Relaxed crystal structures

Na2VO3 (Cmc21), relaxed in r2SCAN+U:
{"group": "Cmc2_1", "cell": {"a": 10.984, "b": 6.297, "c": 4.77}, "sites": [["Na", "8b", 0.1668, 0.3362, 0.64], ["V", "4a", 0, 0.17, 0.1778], ["O", "8b", 0.138, 0.2983, 0.1267], ["O", "4a", 0, 0.1162, 0.566]]}

Tl2VO4 (P-3m1), relaxed in r2SCAN+U:
{"group": "P-3m1", "cell": {"a": 5.929, "c": 7.638}, "sites": [["Tl", "1a", 0, 0, 0], ["Tl", "1b", 0, 0, 0.5], ["Tl", "2d", "1/3", "2/3", 0.2012], ["V", "2d", "1/3", "2/3", 0.7466], ["O", "2d", "1/3", "2/3", 0.5298], ["O", "6i", 0.1729, 0.8271, 0.8182]]}

Tl5V3O12 (C2/c), relaxed in r2SCAN+U:
{"group": "C2/c", "cell": {"a": 13.802, "b": 13.828, "c": 7.205, "beta": 112.2}, "sites": [["Tl", "4e", 0, 0.2646, 0.25], ["Tl", "4e", 0, 0.9943, 0.25], ["Tl", "4b", 0, 0.5, 0], ["Tl", "8f", 0.269, 0.6594, 0.3537], ["V", "4e", 0, 0.7376, 0.25], ["V", "8f", 0.2431, 0.8978, 0.1333], ["O", "8f", 0.4441, 0.6886, 0.5455], ["O", "8f", 0.0932, 0.6639, 0.2181], ["O", "8f", 0.3185, 0.6607, 0.0921], ["O", "8f", 0.1362, 0.4233, 0.3423], ["O", "8f", 0.2457, 0.8254, 0.3392], ["O", "8f", 0.3217, 0.506, 0.3742]]}

Hg3VO4 (P-3), relaxed in r2SCAN+U:
{"group": "P-3", "cell": {"a": 10.886, "c": 5.628}, "sites": [["Hg", "6g", 0.4722, 0.5382, 0.1963], ["V", "2d", "1/3", "2/3", 0.6327], ["O", "2d", "1/3", "2/3", 0.9263], ["O", "6g", 0.4376, 0.5977, 0.5315]]}

Tl2VO4 (P21/m), relaxed in r2SCAN+U:
{"group": "P2_1/m", "cell": {"a": 7.867, "b": 5.959, "c": 9.962, "beta": 93.12}, "sites": [["Tl", "2e", 0.0306, 0.25, 0.2601], ["Tl", "2e", 0.2244, 0.75, 0.089], ["Tl", "2e", 0.5181, 0.25, 0.2014], ["Tl", "2e", 0.3165, 0.25, 0.569], ["V", "2e", 0.79, 0.25, 0.5685], ["V", "2e", 0.7739, 0.75, 0.1031], ["O", "2e", -0.0326, 0.25, 0.4795], ["O", "4f", 0.779, 0.4863, 0.6716], ["O", "2e", 0.6191, 0.25, 0.4597], ["O", "2e", 0.8299, 0.75, 0.9385], ["O", "4f", 0.846, 0.5082, 0.1843], ["O", "2e", 0.5606, 0.75, 0.1037]]}

CsVO2 (I-42d), relaxed in r2SCAN+U:
{"group": "I-42d", "cell": {"a": 6.065, "c": 8.226}, "sites": [["V", "4a", 0, 0, 0], ["Cs", "4b", 0, 0, 0.5], ["O", "8d", 0.0785, 0.25, 0.125]]}

Tl3VO5 (P4/nmm), relaxed in r2SCAN+U:
{"group": "P4/nmm", "origin": 2, "cell": {"a": 7.059, "c": 6.348}, "sites": [["Tl", "4e", 0, 0, 0.5], ["Tl", "2c", 0.25, 0.25, 0.0095], ["V", "2a", 0.75, 0.25, 0], ["O", "8i", 0.25, 0.5511, 0.1565], ["O", "2c", 0.25, 0.25, 0.6864]]}

Tl5V3O12 (Ia-3d), relaxed in r2SCAN+U:
{"group": "Ia-3d", "cell": {"a": 13.499}, "sites": [["Tl", "16a", 0, 0, 0], ["Tl", "24c", 0.125, 0, 0.25], ["V", "24d", 0.375, 0, 0.25], ["O", "96h", -0.0484, 0.0403, 0.1563]]}

Tl5V3O12 (C2/c), relaxed in r2SCAN+U:
{"group": "C2/c", "cell": {"a": 16.856, "b": 9.934, "c": 9.932, "beta": 124.75}, "sites": [["Tl", "8f", 0.1001, 0.2533, 0.0465], ["Tl", "4d", 0.25, 0.25, 0.5], ["Tl", "8f", 0.8281, 0.0782, 0.772], ["V", "4e", 0, 0.0471, 0.25], ["V", "8f", 0.3508, 0.0915, 0.2319], ["O", "8f", 0.1487, 0.4219, 0.2349], ["O", "8f", 0.4228, 0.445, 0.0874], ["O", "8f", 0.2526, 0.1585, 0.2231], ["O", "8f", 0.3343, 0.1168, 0.0464], ["O", "8f", 0.4516, 0.1737, 0.3797], ["O", "8f", 0.0673, 0.1456, 0.2085]]}
